Relaxed point defects in ScCuMg2O4 (P-3m1)

Each is one defect in a periodic cell, named by the atoms that it adds and removes. Nearby atoms may have rearranged, and its site needn't be the most stable one. Unless it was free, the lattice is the bulk crystal's, which may come from another functional.

Mg in place of one O atom (Cu9Mg19O35Sc9, charge +4), loosely relaxed in r2SCAN:
72
Lattice="9.7053 0 0 4.8526 8.405 0 0 0 10.8079" pbc="T T T"
Sc 4.852 2.75 0.035
Sc 3.237 5.571 0.035
Sc 6.471 5.572 0.036
O 3.17 1.868 0.981
O 6.537 1.869 0.977
O 4.853 4.64 1.038
O 9.705 7.425 1.007
O 6.421 7.458 0.98
O 12.991 7.459 0.979
O 8.198 4.476 1.128
O 11.215 4.476 1.128
Mg 9.707 3.663 2.217
Mg 6.51 1.902 2.949
Mg 6.431 7.589 2.94
Mg 12.982 7.589 2.938
Mg 3.199 1.901 2.952
Mg 4.855 4.694 2.987
Mg 9.706 7.483 2.98
Mg 7.872 4.868 3.135
Mg 11.541 4.868 3.136
O 3.227 0.03 3.516
O 6.479 0.031 3.512
O 4.855 2.818 3.492
O 8.204 2.921 3.501
O 11.21 2.921 3.503
O 9.706 5.49 3.455
O 9.706 0.032 3.633
O 3.381 5.77 3.575
O 6.329 5.77 3.575
Mg 9.707 1.819 4.197
Cu 4.855 2.779 5.336
Cu 9.702 5.504 5.348
Cu 6.468 0 5.36
Cu 1.812 3.033 5.408
Cu 7.893 3.033 5.406
Cu 3.329 5.689 5.408
Cu 6.388 5.688 5.408
Cu 8.088 8.404 5.364
Cu 4.852 8.07 5.476
O 1.652 2.802 7.233
O 4.853 2.761 7.17
O 8.055 2.799 7.232
O 3.234 5.589 7.226
O 6.474 5.588 7.226
O 9.705 5.562 7.193
O 8.089 8.376 7.208
O 11.318 8.374 7.205
O 4.851 8.333 7.3
Mg 1.624 0.903 7.741
Mg 8.077 0.901 7.739
Mg 3.287 3.734 7.74
Mg 6.419 3.733 7.74
Mg 4.851 0.905 7.768
Mg 9.705 3.704 7.769
Mg 4.854 6.462 7.799
Mg 8.092 6.511 7.77
Mg 11.318 6.51 7.767
O 3.306 3.755 9.708
O 6.401 3.754 9.709
O 1.568 0.926 9.753
O 4.853 0.914 9.76
O 8.136 0.925 9.752
O 9.707 3.619 9.787
O 4.855 6.407 9.751
O 8.078 6.462 9.771
O 11.335 6.461 9.769
Sc 1.796 2.822 10.513
Sc 7.912 2.822 10.512
Sc 4.853 8.201 10.576
Sc 9.706 5.615 10.725
Sc 8.095 8.373 10.785
Sc 11.315 8.371 10.783

Mg in place of one O atom (Cu9Mg19O35Sc9, charge -2), loosely relaxed in r2SCAN:
72
Lattice="9.7053 0 0 4.8526 8.405 0 0 0 10.8079" pbc="T T T"
Sc 6.475 0.003 0.07
Sc 3.24 5.607 0.069
O 9.694 1.853 0.823
O 6.451 7.469 0.821
O 3.242 1.87 1.038
O 8.089 4.673 1.016
O 12.967 7.486 1.008
O 6.445 1.895 1.074
O 4.866 4.636 1.07
O 11.289 4.633 1.07
O 9.655 7.466 1.075
Mg 9.59 1.89 2.728
Mg 6.427 7.357 2.724
Mg 3.254 1.881 2.936
Mg 6.495 1.893 3.028
Mg 11.312 4.65 3.008
Mg 4.885 4.673 3.025
Mg 8.085 4.668 3
Mg 9.684 7.477 3.014
Mg 13.06 7.531 3.01
O 8.099 2.835 3.49
O 6.503 5.594 3.49
O 12.925 5.593 3.504
O 11.318 8.394 3.513
O 3.134 0.022 3.586
O 1.591 2.715 3.576
O 4.832 2.786 3.579
O 9.712 5.61 3.561
Mg 1.151 0.664 4.612
Cu 8.548 1.941 5.318
Cu 5.91 6.407 5.305
Cu 4.746 2.742 5.41
Cu 11.335 3.029 5.435
Cu 9.8 5.659 5.399
Cu 12.974 5.678 5.392
Cu 8.294 8.311 5.439
Cu 11.4 8.391 5.394
Cu 13.886 8.024 5.57
O 4.823 2.787 7.241
O 8.07 2.816 7.204
O 6.466 5.587 7.203
O 9.714 5.613 7.229
O 11.332 2.838 7.273
O 12.88 5.568 7.268
O 8.119 8.402 7.27
O 11.269 8.375 7.263
Mg 6.48 3.744 7.717
Mg 1.605 0.934 7.785
Mg 8.062 0.955 7.77
Mg 9.652 3.73 7.768
Mg 4.847 6.508 7.766
Mg 8.05 6.498 7.764
Mg 4.863 0.94 7.854
Mg 3.243 3.741 7.856
Mg 11.312 6.532 7.862
O 14.547 8.401 8.179
O 1.8 1.039 9.724
O 6.437 3.718 9.715
O 9.706 3.776 9.723
O 8.123 6.521 9.718
O 4.868 0.936 9.782
O 7.884 0.999 9.756
O 3.246 3.747 9.786
O 4.806 6.332 9.755
O 11.316 6.536 9.808
Sc 14.551 8.403 10.334
Sc 8.054 2.807 10.742
Sc 6.459 5.574 10.739
Sc 3.248 0.002 10.755
Sc 1.626 2.811 10.754
Sc 4.854 2.801 10.806
Sc 9.694 5.599 10.801

Mg in place of one O atom (Cu9Mg19O35Sc9, charge -4), loosely relaxed in r2SCAN:
72
Lattice="9.7053 0 0 4.8526 8.405 0 0 0 10.8079" pbc="T T T"
Sc 3.223 5.581 0.026
Sc 6.484 5.578 0.023
Sc 9.707 5.587 0.003
Sc 8.088 8.374 0.013
Sc 11.331 8.374 0.026
Sc 4.858 8.347 0.298
O 3.224 1.882 0.908
O 6.482 1.887 0.908
O 8.101 4.621 0.966
O 11.308 4.62 0.964
O 4.856 4.637 1.076
O 6.617 7.346 1.105
O 12.808 7.348 1.113
O 9.707 7.476 1.073
Mg 9.707 2.359 1.888
O 9.719 0.437 2.501
Mg 3.15 1.934 2.856
Mg 6.544 1.934 2.855
Mg 8.072 4.713 2.921
Mg 11.317 4.713 2.914
Mg 4.847 4.699 2.999
Mg 9.705 7.543 3.022
Mg 6.356 7.61 3.044
Mg 13.058 7.61 3.067
O 8.275 2.783 3.228
O 11.129 2.784 3.237
O 4.844 2.797 3.431
O 3.207 0.086 3.523
O 6.488 0.091 3.502
O 9.695 5.648 3.482
O 12.928 5.642 3.49
O 6.46 5.665 3.507
Mg 9.692 1.742 4.307
Cu 4.85 2.812 5.328
Cu 7.535 3.148 5.267
Cu 2.122 3.217 5.264
Cu 9.715 5.371 5.339
Cu 3.134 0.152 5.378
Cu 6.699 0.168 5.369
Cu 6.452 5.539 5.388
Cu 3.25 5.582 5.377
Cu 4.632 7.892 5.511
O 4.847 2.742 7.218
O 9.713 5.568 7.199
O 8.095 8.36 7.224
O 11.342 8.367 7.226
O 3.259 5.611 7.264
O 6.462 5.601 7.271
O 4.858 8.252 7.431
Mg 9.711 3.646 7.662
Mg 3.21 3.687 7.675
Mg 6.493 3.676 7.678
Mg 4.865 0.895 7.775
Mg 8.105 6.486 7.789
Mg 11.319 6.496 7.789
Mg 1.595 0.783 7.884
Mg 8.125 0.788 7.905
Mg 4.863 6.433 7.987
O 1.623 2.671 8.066
O 8.091 2.677 8.069
O 4.858 0.894 9.718
O 3.391 3.847 9.677
O 6.313 3.844 9.677
O 9.711 3.937 9.665
O 8.1 6.532 9.731
O 11.318 6.535 9.734
O 1.584 0.715 9.856
O 8.131 0.721 9.868
O 4.853 6.531 9.906
Sc 1.659 2.795 10.222
Sc 8.05 2.799 10.225
Sc 4.855 2.812 10.767

Mg in place of one O atom (Cu9Mg19O35Sc9, charge +3, atomic moments summing to 0.4 μB), loosely relaxed in r2SCAN:
72
Lattice="9.7053 0 0 4.8526 8.405 0 0 0 10.8079" pbc="T T T"
Sc 4.852 2.765 0.014
Sc 3.239 5.572 0.034
Sc 6.47 5.572 0.037
O 3.191 1.867 0.971
O 6.516 1.869 0.968
O 4.854 4.64 1.046
O 6.448 7.45 1.005
O 9.705 7.443 1.015
O 12.963 7.452 1.005
O 8.21 4.499 1.113
O 11.2 4.498 1.116
Mg 9.706 3.349 2.008
Mg 3.189 1.922 2.933
Mg 6.522 1.922 2.931
Mg 4.855 4.692 2.997
Mg 9.706 7.539 2.984
Mg 6.45 7.554 2.957
Mg 12.963 7.554 2.955
Mg 7.97 4.856 3.09
Mg 11.444 4.857 3.089
O 3.214 0.06 3.523
O 6.492 0.061 3.521
O 4.855 2.812 3.499
O 8.214 2.91 3.505
O 11.201 2.911 3.506
O 9.707 5.613 3.506
O 3.326 5.714 3.571
O 6.384 5.714 3.571
O 4.853 8.363 3.658
Mg 9.709 1.772 4.144
Cu 4.855 2.777 5.342
Cu 3.236 0.012 5.367
Cu 6.468 0.014 5.364
Cu 1.79 3.027 5.398
Cu 7.918 3.025 5.397
Cu 9.704 5.602 5.367
Cu 3.304 5.665 5.409
Cu 6.411 5.665 5.408
Cu 4.85 8.051 5.491
O 1.649 2.808 7.225
O 4.853 2.772 7.179
O 8.057 2.806 7.225
O 3.241 5.598 7.235
O 6.466 5.598 7.235
O 9.705 5.596 7.207
O 8.089 8.384 7.209
O 11.318 8.383 7.205
O 4.851 8.337 7.302
Mg 1.621 0.908 7.739
Mg 8.08 0.907 7.739
Mg 9.705 3.731 7.74
Mg 4.851 0.911 7.771
Mg 3.28 3.739 7.757
Mg 6.426 3.739 7.755
Mg 4.853 6.477 7.842
Mg 8.085 6.523 7.786
Mg 11.324 6.522 7.784
O 1.584 0.902 9.73
O 4.854 0.913 9.749
O 8.122 0.902 9.729
O 9.707 3.676 9.722
O 3.279 3.753 9.719
O 6.426 3.751 9.719
O 4.852 6.463 9.791
O 8.073 6.472 9.773
O 11.339 6.472 9.771
Sc 1.732 2.787 10.531
Sc 7.977 2.787 10.529
Sc 9.707 5.611 10.737
Sc 4.854 8.276 10.686
Sc 8.097 8.379 10.786
Sc 11.315 8.377 10.786

Mg in place of one O atom (Cu9Mg19O35Sc9, charge -1, atomic moments summing to 0.7 μB), loosely relaxed in r2SCAN:
72
Lattice="9.7053 0 0 4.8526 8.405 0 0 0 10.8079" pbc="T T T"
Sc 9.689 5.597 0.005
Sc 6.471 0.002 0.056
Sc 3.235 5.604 0.056
O 9.697 1.847 0.818
O 6.448 7.476 0.817
O 3.244 1.873 1.041
O 8.076 4.665 1.042
O 12.968 7.489 0.99
O 6.448 1.897 1.069
O 4.865 4.638 1.068
O 11.293 4.634 1.075
O 9.658 7.47 1.077
Mg 9.605 1.872 2.711
Mg 6.42 7.38 2.708
Mg 3.258 1.882 2.938
Mg 6.484 1.879 3.015
Mg 11.3 4.648 3.01
Mg 4.866 4.669 3.013
Mg 8.059 4.652 3.022
Mg 9.677 7.467 3.014
Mg 13.028 7.515 2.962
O 8.11 2.79 3.513
O 6.469 5.624 3.509
O 12.921 5.598 3.52
O 11.318 8.389 3.524
O 3.12 0.017 3.6
O 1.577 2.702 3.592
O 4.837 2.789 3.579
O 9.69 5.597 3.568
Mg 1.201 0.691 4.626
Cu 8.484 2.074 5.35
Cu 6.027 6.254 5.348
Cu 4.765 2.753 5.409
Cu 11.327 3.039 5.44
Cu 9.764 5.645 5.402
Cu 12.961 5.673 5.39
Cu 8.308 8.302 5.443
Cu 11.39 8.383 5.392
Cu 13.889 8.017 5.51
O 4.838 2.797 7.236
O 8.087 2.793 7.184
O 6.452 5.617 7.186
O 9.699 5.607 7.229
O 12.888 5.583 7.249
O 11.28 8.377 7.248
O 3.275 0 7.266
O 11.337 2.846 7.267
Mg 6.49 3.751 7.713
Mg 1.626 0.946 7.799
Mg 4.873 0.948 7.85
Mg 8.063 0.937 7.793
Mg 9.663 3.73 7.784
Mg 3.253 3.75 7.85
Mg 4.832 6.517 7.798
Mg 8.056 6.512 7.783
Mg 11.302 6.529 7.857
O 0.004 0.003 8.145
O 1.802 1.043 9.727
O 6.45 3.726 9.703
O 9.698 3.777 9.729
O 8.118 6.514 9.727
O 4.87 0.939 9.777
O 7.891 1 9.755
O 3.247 3.749 9.778
O 4.808 6.336 9.756
O 11.308 6.531 9.802
Sc 0 0.002 10.332
Sc 8.056 2.809 10.748
Sc 6.458 5.574 10.748
Sc 3.25 0.005 10.754
Sc 1.628 2.814 10.754
Sc 4.853 2.803 10.799

Mg in place of one O atom (Cu9Mg19O35Sc9, charge -3, atomic moments summing to 0.5 μB), loosely relaxed in r2SCAN:
72
Lattice="9.7053 0 0 4.8526 8.405 0 0 0 10.8079" pbc="T T T"
Sc 3.221 5.554 0.041
Sc 6.484 5.553 0.041
Sc 8.086 8.352 0.027
Sc 11.325 8.352 0.032
Sc 4.854 8.277 0.275
O 3.201 1.88 0.898
O 6.5 1.883 0.897
O 8.116 4.551 0.964
O 11.294 4.551 0.961
O 4.854 4.62 1.078
O 6.615 7.311 1.103
O 12.801 7.311 1.104
O 9.706 7.457 1.072
Mg 9.703 2.458 1.928
O 9.712 0.506 2.339
Mg 3.152 1.945 2.86
Mg 6.543 1.946 2.859
Mg 8.065 4.744 2.935
Mg 11.334 4.746 2.927
Mg 4.849 4.716 3.01
Mg 9.704 7.55 3.035
Mg 6.336 7.65 3.043
Mg 13.071 7.651 3.049
O 8.269 2.805 3.226
O 11.135 2.808 3.23
O 4.845 2.809 3.427
O 3.202 0.099 3.518
O 6.496 0.102 3.508
O 6.457 5.693 3.505
O 9.7 5.653 3.489
O 12.942 5.684 3.493
Mg 9.701 1.84 4.359
Cu 4.849 2.807 5.319
Cu 7.542 3.189 5.269
Cu 2.122 3.254 5.271
Cu 9.721 5.323 5.35
Cu 3.105 0.139 5.381
Cu 6.665 0.163 5.375
Cu 3.257 5.613 5.374
Cu 6.451 5.577 5.385
Cu 4.757 7.936 5.465
O 4.846 2.732 7.203
O 9.71 5.542 7.223
O 8.084 8.353 7.234
O 11.341 8.362 7.233
O 3.26 5.616 7.258
O 6.456 5.604 7.267
O 4.854 8.254 7.408
Mg 9.708 3.622 7.669
Mg 3.22 3.691 7.654
Mg 6.482 3.68 7.656
Mg 4.858 0.887 7.776
Mg 8.105 6.477 7.788
Mg 11.314 6.484 7.785
Mg 1.59 0.777 7.896
Mg 8.123 0.781 7.908
Mg 4.86 6.434 7.979
O 1.643 2.669 8.074
O 8.068 2.672 8.079
O 4.855 0.878 9.73
O 3.402 3.833 9.672
O 6.302 3.829 9.675
O 9.709 3.864 9.713
O 8.098 6.507 9.744
O 11.318 6.508 9.742
O 1.546 0.723 9.893
O 8.162 0.726 9.9
O 4.853 6.51 9.913
Sc 1.71 2.799 10.188
Sc 8 2.801 10.191
Sc 4.851 2.787 10.786
Sc 9.706 5.571 10.805

Sc in place of one O atom (Cu9Mg18O35Sc10, charge +1), loosely relaxed in r2SCAN:
72
Lattice="9.7053 0 0 4.8526 8.405 0 0 0 10.8079" pbc="T T T"
Sc 4.894 2.835 0.005
Sc 6.51 5.622 0.025
Sc 0.06 0.029 0.098
Sc 3.262 0.031 0.06
Sc 1.657 2.826 0.059
Sc 8.133 2.831 0.058
O 6.496 1.86 0.954
O 4.883 4.697 1.036
O 8.133 4.7 1.049
O 3.285 1.916 1.077
O 9.769 1.912 1.13
O 9.712 7.42 1.055
O 12.996 7.441 1.11
O 6.516 7.491 1.115
O 11.367 4.827 1.16
Mg 11.339 6.693 1.791
Mg 6.469 1.814 2.926
Mg 3.292 1.92 3.015
Mg 4.887 4.692 2.991
Mg 8.107 4.655 3.016
Mg 9.766 1.861 3.102
Mg 6.444 7.539 3.103
O 11.251 8.249 3.099
Mg 11.327 4.534 3.159
Mg 9.486 7.529 3.174
Sc 13.083 7.655 3.428
O 8.085 2.759 3.51
O 9.768 5.638 3.54
O 12.901 5.65 3.534
O 3.146 0.119 3.63
O 1.678 2.743 3.64
O 4.915 2.826 3.552
O 6.497 5.635 3.559
Cu 9.745 0.213 5.313
Cu 8.103 2.569 5.387
Cu 4.944 2.851 5.396
Cu 6.497 5.64 5.405
Cu 9.81 5.65 5.414
Cu 3.087 0.114 5.471
Cu 1.65 2.674 5.479
Cu 12.88 5.785 5.462
Cu 12.14 8.351 5.722
O 4.92 2.842 7.232
O 8.161 2.827 7.241
O 6.524 5.62 7.239
O 0.156 0.049 7.289
O 3.283 0.041 7.291
O 1.68 2.811 7.308
O 3.3 5.622 7.322
O 9.762 5.634 7.261
O 6.574 0.062 7.621
Mg 4.908 0.975 7.766
Mg 3.3 3.749 7.799
Mg 6.546 3.753 7.8
Mg 9.764 3.754 7.796
Mg 4.929 6.599 7.787
Mg 8.126 6.574 7.781
Mg 11.38 6.563 7.839
Mg 1.701 0.966 7.919
Mg 8.265 0.988 7.861
O 4.807 0.996 9.75
O 8.229 0.997 9.815
O 3.26 3.747 9.774
O 9.762 3.74 9.778
O 6.525 3.768 9.774
O 11.362 6.533 9.824
O 4.927 6.588 9.774
O 8.094 6.576 9.754
O 1.661 0.982 9.874
Sc 6.503 0.142 10.458
Sc 3.37 5.594 10.663
Sc 9.644 5.59 10.67

Sc in place of one O atom (Cu9Mg18O35Sc10, charge +3), loosely relaxed in r2SCAN:
72
Lattice="9.7053 0 0 4.8526 8.405 0 0 0 10.8079" pbc="T T T"
Sc 0.069 0.045 0.027
Sc 4.9 2.837 0.004
Sc 8.126 2.826 0.022
Sc 6.513 5.626 0.02
Sc 3.266 0.033 0.052
Sc 1.662 2.815 0.051
O 6.511 1.879 1.032
O 4.886 4.703 1.035
O 8.149 4.707 1.035
O 3.286 1.9 1.061
O 9.747 1.873 1.113
O 6.492 7.51 1.11
O 11.376 4.763 1.168
O 9.813 7.49 1.169
O 12.93 7.451 1.283
Mg 11.297 6.533 1.938
Mg 3.319 1.917 2.997
Mg 6.533 1.927 2.98
Mg 4.941 4.673 2.982
Mg 8.182 4.728 2.993
Mg 9.771 1.896 3.078
Mg 6.535 7.515 3.071
Mg 11.37 4.453 3.198
Mg 9.548 7.628 3.22
Sc 13.208 7.596 3.327
O 12.926 5.632 3.547
O 9.898 5.717 3.496
O 11.367 8.352 3.537
O 4.922 2.826 3.57
O 8.152 2.847 3.557
O 6.533 5.639 3.557
O 3.164 0.135 3.666
O 1.697 2.675 3.664
Cu 0.209 0.119 5.228
Cu 4.928 2.84 5.413
Cu 8.135 2.823 5.405
Cu 6.506 5.635 5.405
Cu 12.945 5.619 5.43
Cu 9.854 5.686 5.393
Cu 11.367 8.386 5.425
Cu 3.138 0.116 5.497
Cu 1.672 2.67 5.495
O 0.068 0.039 7.145
O 4.906 2.832 7.247
O 8.132 2.825 7.242
O 6.511 5.63 7.242
O 9.76 5.635 7.237
O 3.255 0.036 7.312
O 6.518 0.024 7.258
O 1.659 2.801 7.312
O 3.28 5.628 7.263
Mg 4.885 0.968 7.793
Mg 8.168 0.954 7.772
Mg 3.282 3.743 7.798
Mg 6.52 3.764 7.811
Mg 9.747 3.753 7.791
Mg 4.908 6.596 7.773
Mg 8.123 6.565 7.791
Mg 11.372 6.564 7.834
Mg 1.634 0.943 7.879
O 8.156 0.937 9.774
O 1.65 0.956 9.846
O 4.877 0.954 9.771
O 9.765 3.744 9.78
O 3.259 3.75 9.773
O 6.521 3.767 9.788
O 4.886 6.597 9.776
O 8.125 6.588 9.779
O 11.377 6.572 9.826
Sc 6.489 0.126 10.666
Sc 3.35 5.564 10.676
Sc 9.663 5.58 10.663

Sc in place of one O atom (Cu9Mg18O35Sc10, charge +5), loosely relaxed in r2SCAN:
72
Lattice="9.7053 0 0 4.8526 8.405 0 0 0 10.8079" pbc="T T T"
Sc 4.852 2.759 0.049
Sc 3.26 5.586 0.021
Sc 6.448 5.587 0.019
O 3.14 1.875 0.977
O 6.567 1.876 0.974
O 4.855 4.65 1.035
O 9.705 7.408 0.994
O 6.418 7.468 0.962
O 12.995 7.468 0.961
O 8.185 4.486 1.157
O 11.228 4.486 1.16
Sc 9.707 3.599 2.152
Mg 6.493 1.883 2.95
Mg 6.416 7.62 2.919
Mg 12.996 7.62 2.918
Mg 3.215 1.883 2.953
Mg 4.854 4.708 2.976
Mg 9.706 7.467 2.96
Mg 7.822 4.877 3.216
Mg 11.592 4.878 3.224
O 9.707 5.405 3.428
O 3.235 0.011 3.5
O 6.47 0.011 3.499
O 4.854 2.831 3.483
O 9.705 0.097 3.611
O 8.191 2.918 3.553
O 11.22 2.92 3.558
O 3.415 5.814 3.584
O 6.295 5.813 3.583
Mg 9.705 1.828 4.341
Cu 4.856 2.784 5.327
Cu 9.7 5.456 5.347
Cu 8.102 8.395 5.346
Cu 11.304 8.394 5.346
Cu 7.83 3.03 5.446
Cu 3.359 5.715 5.414
Cu 6.359 5.71 5.412
Cu 4.851 8.041 5.449
Cu 1.873 3.029 5.45
O 4.854 2.755 7.155
O 9.705 5.54 7.188
O 3.239 5.591 7.223
O 6.47 5.589 7.222
O 8.102 8.366 7.187
O 11.306 8.364 7.186
O 1.662 2.799 7.271
O 8.046 2.796 7.268
O 4.852 8.334 7.271
Mg 1.634 0.883 7.714
Mg 8.068 0.881 7.713
Mg 3.306 3.741 7.742
Mg 6.402 3.74 7.742
Mg 4.851 0.903 7.767
Mg 9.705 3.689 7.785
Mg 4.854 6.471 7.791
Mg 8.093 6.506 7.752
Mg 11.317 6.505 7.751
O 1.581 0.909 9.724
O 8.124 0.908 9.723
O 3.329 3.766 9.705
O 6.378 3.765 9.706
O 4.855 6.416 9.739
O 4.854 0.923 9.77
O 9.707 3.598 9.842
O 8.076 6.454 9.759
O 11.337 6.452 9.759
Sc 1.827 2.79 10.442
Sc 7.882 2.789 10.442
Sc 4.853 8.205 10.56
Sc 9.706 5.648 10.676
Sc 8.093 8.371 10.777
Sc 11.318 8.369 10.774

Sc in place of one O atom (Cu9Mg18O35Sc10, charge -1), loosely relaxed in r2SCAN:
72
Lattice="9.7053 0 0 4.8526 8.405 0 0 0 10.8079" pbc="T T T"
Sc 12.932 5.609 0.001
Sc 4.809 2.811 0.071
Sc 6.434 5.634 0.067
O 11.289 4.623 0.854
O 12.96 7.521 0.856
O 9.706 7.468 1.045
O 3.193 1.78 1.097
O 6.442 1.88 1.08
O 4.825 4.683 1.094
O 8.057 4.685 1.078
O 6.51 7.551 1.091
Sc 1.13 1.21 1.612
Mg 11.323 4.554 2.823
Mg 13.035 7.531 2.823
Mg 6.547 1.851 3.013
O 11.191 2.603 3.04
Mg 8.142 4.61 3.012
Mg 4.856 4.669 3.019
Mg 9.757 7.439 3.002
O 9.805 0.216 3.055
Mg 3.325 1.876 3.113
Mg 6.503 7.386 3.111
O 12.91 5.622 3.394
O 9.769 5.551 3.477
O 11.395 8.376 3.484
O 4.93 2.809 3.565
O 6.505 5.53 3.561
O 8.128 8.377 3.578
O 8.111 2.786 3.671
Mg 9.797 1.83 4.214
Cu 9.9 5.451 5.336
Cu 12.879 5.645 5.297
Cu 11.523 8.316 5.339
Cu 3.161 0.013 5.419
Cu 4.783 2.867 5.409
Cu 1.966 3.363 5.419
Cu 6.369 5.663 5.41
Cu 4.605 7.804 5.381
Cu 7.824 2.955 5.475
O 6.413 0 7.177
O 12.891 5.627 7.193
O 9.674 5.653 7.176
O 3.196 0.018 7.267
O 4.84 2.814 7.252
O 7.955 2.874 7.288
O 6.451 5.608 7.258
Mg 1.57 0.961 7.748
Mg 7.991 0.987 7.709
Mg 9.611 3.789 7.7
Mg 4.814 6.525 7.741
Mg 4.829 0.949 7.792
Mg 3.239 3.776 7.761
Mg 8.061 6.545 7.797
Mg 11.288 6.553 7.776
Mg 6.381 3.787 7.913
O 9.622 0.028 8.008
O 11.265 2.862 7.997
O 7.838 1.074 9.682
O 3.396 3.809 9.725
O 9.457 3.88 9.677
O 4.86 6.354 9.717
O 11.281 6.56 9.721
O 4.822 0.968 9.752
O 6.393 3.773 9.838
O 8.041 6.544 9.756
O 1.655 0.915 9.867
Sc 11.255 2.977 10.109
Sc 14.378 8.372 10.106
Sc 6.439 0.018 10.804
Sc 7.996 2.853 10.79
Sc 9.67 5.617 10.805
Sc 8.141 8.375 10.752

Sc in place of one O atom (Cu9Mg18O35Sc10, charge -3), loosely relaxed in r2SCAN:
72
Lattice="9.7053 0 0 4.8526 8.405 0 0 0 10.8079" pbc="T T T"
Sc 3.237 5.548 0.066
Sc 6.467 5.552 0.073
Sc 9.709 5.663 0.253
O 3.222 1.872 0.854
O 6.479 1.87 0.859
O 7.985 4.409 0.941
O 11.429 4.393 0.933
O 9.705 7.641 1.039
O 4.848 4.624 1.088
O 6.458 7.473 1.069
O 12.947 7.467 1.072
Sc 9.713 3.186 1.686
O 9.718 5.437 2.48
Mg 3.168 1.867 2.814
Mg 6.547 1.872 2.816
Mg 4.855 4.678 3.019
Mg 9.703 7.367 3.005
Mg 6.458 7.523 2.996
Mg 12.959 7.519 2.995
O 8.299 2.699 3.066
O 11.119 2.688 3.072
Mg 8.053 4.705 3.187
Mg 11.354 4.687 3.222
O 4.857 2.757 3.423
O 3.246 0.025 3.476
O 6.462 0.02 3.481
O 3.273 5.658 3.516
O 6.424 5.665 3.498
O 4.854 8.366 3.681
Mg 9.704 1.877 4.177
Cu 4.879 2.763 5.27
Cu 8.28 8.095 5.34
Cu 11.201 8.231 5.34
Cu 6.904 5.6 5.415
Cu 12.638 5.602 5.416
Cu 9.617 5.768 5.503
Cu 4.832 8.061 5.488
Cu 8.45 3.614 5.591
Cu 10.926 3.682 5.617
O 4.854 2.796 7.11
O 8.093 8.39 7.202
O 11.313 8.386 7.2
O 6.469 5.685 7.305
O 12.936 5.677 7.296
O 4.849 8.32 7.291
O 9.708 5.681 7.568
Mg 1.611 0.893 7.715
Mg 4.848 0.937 7.727
Mg 8.09 0.905 7.709
Mg 3.266 3.78 7.686
Mg 6.437 3.791 7.691
O 1.637 2.795 7.948
Mg 4.851 6.493 7.914
Mg 8.079 6.565 7.937
Mg 11.329 6.565 7.934
O 8.052 2.795 7.995
Mg 9.694 3.82 7.955
O 3.435 3.85 9.645
O 1.615 0.718 9.678
O 8.088 0.713 9.68
O 4.855 0.918 9.663
O 6.262 3.854 9.658
O 4.847 6.488 9.832
O 9.706 3.804 9.933
O 8.093 6.498 9.897
O 11.319 6.497 9.892
Sc 1.772 2.761 10.172
Sc 7.935 2.761 10.177
Sc 4.852 2.803 10.77
Sc 4.852 8.345 10.78
Sc 8.084 8.397 10.79
Sc 11.324 8.396 10.789

Sc in place of one O atom (Cu9Mg18O35Sc10, charge +2, atomic moments summing to 0.6 μB), loosely relaxed in r2SCAN:
72
Lattice="9.7053 0 0 4.8526 8.405 0 0 0 10.8079" pbc="T T T"
Sc 3.281 0.033 0.031
Sc 1.671 2.818 0.039
Sc 8.14 2.831 0.019
Sc 6.529 5.628 0.008
Sc 0.064 0.033 0.153
O 6.516 1.886 1.031
O 4.895 4.702 1.027
O 8.158 4.708 1.027
O 3.305 1.903 1.062
O 9.765 1.948 1.096
O 6.581 7.474 1.08
O 11.38 4.771 1.164
O 12.877 7.438 1.197
O 9.821 7.47 1.16
Mg 11.317 6.535 1.976
Mg 3.305 1.91 2.999
Mg 6.517 1.923 2.978
Mg 4.92 4.694 2.974
Mg 8.161 4.718 2.986
Mg 6.458 7.548 3.049
Mg 9.762 1.826 3.07
Mg 11.353 4.437 3.195
Mg 9.517 7.619 3.191
Sc 13.23 7.644 3.335
O 8.15 2.832 3.544
O 12.898 5.644 3.519
O 9.879 5.706 3.48
O 11.329 8.358 3.511
O 4.905 2.841 3.564
O 6.521 5.655 3.551
O 3.131 0.123 3.659
O 1.675 2.657 3.661
Cu 6.57 0.011 5.412
Cu 9.731 0.123 5.354
Cu 8.16 2.747 5.399
Cu 4.916 2.84 5.408
Cu 6.492 5.655 5.4
Cu 9.849 5.683 5.368
Cu 12.967 5.66 5.413
Cu 3.124 0.115 5.494
Cu 1.653 2.639 5.496
O 4.91 2.831 7.242
O 8.14 2.813 7.244
O 6.515 5.63 7.241
O 9.766 5.631 7.21
O 0.075 0.04 7.287
O 3.261 0.041 7.313
O 6.529 0.033 7.259
O 1.668 2.796 7.316
O 3.294 5.63 7.255
Mg 4.896 0.966 7.79
Mg 8.169 0.952 7.828
Mg 3.287 3.749 7.793
Mg 6.53 3.761 7.797
Mg 9.753 3.752 7.782
Mg 4.916 6.591 7.813
Mg 8.133 6.565 7.775
Mg 11.378 6.567 7.804
Mg 1.647 0.945 7.923
O 8.17 0.943 9.815
O 4.896 0.956 9.764
O 3.276 3.758 9.766
O 6.53 3.764 9.769
O 9.776 3.759 9.762
O 4.903 6.597 9.806
O 8.149 6.581 9.753
O 11.374 6.564 9.783
O 1.658 0.956 9.881
Sc 6.516 0.106 10.678
Sc 3.349 5.586 10.677
Sc 9.684 5.589 10.665
Sc 4.914 2.835 10.804
